Relaxed surfaces of AgGe2Te3 (Immm)

Miller indices refer to the conventional cell with roughly a = 4.2 Å, b = 5.9 Å, c = 12.6 Å. A slab's termination, or an adsorbate's site, needn't be the most stable one. Unless it was free, the lattice is the bulk crystal's, which may come from another functional.

A (103) slab (3 Ag, 6 Ge and 9 Te atoms), relaxed in RPBE:
18
Lattice="5.9573 0 0 -2.9787 9.0351 0 0 0 20.502" pbc="T T F"
Te 2.795 0.056 6.955
Te 2.879 6.102 7.084
Ag 2.879 3.018 7.172
Te -0.096 3.161 7.163
Ge 0.095 6.175 7.446
Ge -2.894 8.883 7.384
Ge -0.062 3.15 10.015
Te -0.002 6.111 10.208
Te 0 0.08 10.251
Ag 2.979 0.08 10.251
Te 2.981 3.084 10.294
Ge 3.041 6.044 10.486
Ge -0.085 0.311 13.118
Ge 2.884 3.019 13.056
Te 3.075 6.034 13.339
Ag 0.1 6.177 13.33
Te 0.099 3.093 13.418
Te 3.163 0.104 13.547

A (103) slab with O added as an adsorbate (6 Ag, 12 Ge, 1 O and 18 Te atoms), relaxed in RPBE with the first 24 atoms held:
37
Lattice="2.9787 9.0351 0 -11.9146 0 0 0 0 20.502" pbc="T T F"
Te -9.12 0.056 5.705
Te -3.163 0.056 5.705
Te -9.035 6.102 5.834
Te -3.078 6.102 5.834
Ag -9.036 3.018 5.922
Ag -3.078 3.018 5.922
Te -6.054 3.161 5.913
Te -0.096 3.161 5.913
Ge -8.851 8.883 6.134
Ge -2.894 8.883 6.134
Ge -5.862 6.175 6.196
Ge 0.095 6.175 6.196
Ge -6.02 3.15 8.765
Ge -0.062 3.15 8.765
Ag -8.936 0.08 9.001
Te -5.957 0.08 9.001
Ag -2.979 0.08 9.001
Te 0 0.08 9.001
Te -8.934 3.084 9.044
Te -2.976 3.084 9.044
Te -5.959 6.111 8.958
Te -0.002 6.111 8.958
Ge -8.873 6.044 9.236
Ge -2.916 6.044 9.236
Ge -0.543 0.435 11.753
Ge -5.986 0.541 11.82
Ge -9 2.972 11.822
Ge -2.997 3.199 11.8
Ag -5.73 6.297 12.02
Te -2.847 6.033 12.109
Ag 0.202 6.124 12.098
Te -5.72 3.208 12.158
Te -8.73 6.104 12.218
Te 0.155 3.036 12.277
Te -0.106 8.994 12.252
Te -8.571 0.338 12.5
O -8.515 8.166 12.547

A (103) slab with O2H added as an adsorbate (6 Ag, 12 Ge, 1 H, 2 O and 18 Te atoms), relaxed in RPBE with the first 24 atoms held:
39
Lattice="2.9787 9.0351 0 -11.9146 0 0 0 0 20.502" pbc="T T F"
Te -9.12 0.056 5.705
Te -3.163 0.056 5.705
Te -9.035 6.102 5.834
Te -3.078 6.102 5.834
Ag -9.036 3.018 5.922
Ag -3.078 3.018 5.922
Te -6.054 3.161 5.913
Te -0.096 3.161 5.913
Ge -8.851 8.883 6.134
Ge -2.894 8.883 6.134
Ge -5.862 6.175 6.196
Ge 0.095 6.175 6.196
Ge -6.02 3.15 8.765
Ge -0.062 3.15 8.765
Ag -8.936 0.08 9.001
Te -5.957 0.08 9.001
Ag -2.979 0.08 9.001
Te 0 0.08 9.001
Te -8.934 3.084 9.044
Te -2.976 3.084 9.044
Te -5.959 6.111 8.958
Te -0.002 6.111 8.958
Ge -8.873 6.044 9.236
Ge -2.916 6.044 9.236
Ge -9.02 2.835 11.833
Ge -3.028 3.029 11.776
Ge -6.019 0.478 11.877
Ag -5.792 6.3 12.017
Te -5.805 3.198 12.146
Te -2.824 5.89 12.106
Ag 0.135 6.064 12.123
Te -8.839 6.375 12.114
Te 0.119 3.04 12.192
Te -3.044 0.003 12.252
Ge -0.344 0.136 12.604
Te -8.639 0.161 12.552
O -8.955 8.858 14.44
O -0.67 0.895 15.212
H 0.119 1.346 15.573

A (103) slab (6 Ag, 12 Ge and 18 Te atoms), relaxed in RPBE with the first 24 atoms held:
36
Lattice="2.9787 9.0351 0 -11.9146 0 0 0 0 20.502" pbc="T T F"
Te -9.12 0.056 5.705
Te -3.163 0.056 5.705
Te -9.035 6.102 5.834
Te -3.078 6.102 5.834
Ag -9.036 3.018 5.922
Ag -3.078 3.018 5.922
Te -6.054 3.161 5.913
Te -0.096 3.161 5.913
Ge -8.851 8.883 6.134
Ge -2.894 8.883 6.134
Ge -5.862 6.175 6.196
Ge 0.095 6.175 6.196
Ge -6.02 3.15 8.765
Ge -0.062 3.15 8.765
Ag -8.936 0.08 9.001
Te -5.957 0.08 9.001
Ag -2.979 0.08 9.001
Te 0 0.08 9.001
Te -8.934 3.084 9.044
Te -2.976 3.084 9.044
Te -5.959 6.111 8.958
Te -0.002 6.111 8.958
Ge -8.873 6.044 9.236
Ge -2.916 6.044 9.236
Ge -0.121 0.212 11.833
Ge -9.04 3.003 11.809
Ge -3.056 3.049 11.788
Ge -6.043 0.371 11.866
Ag -5.834 6.253 12.042
Te -2.899 5.974 12.095
Ag 0.107 6.131 12.079
Te -8.803 6.206 12.091
Te -5.818 3.117 12.156
Te 0.113 3.133 12.152
Te -2.805 0.055 12.323
Te -8.74 0.206 12.397
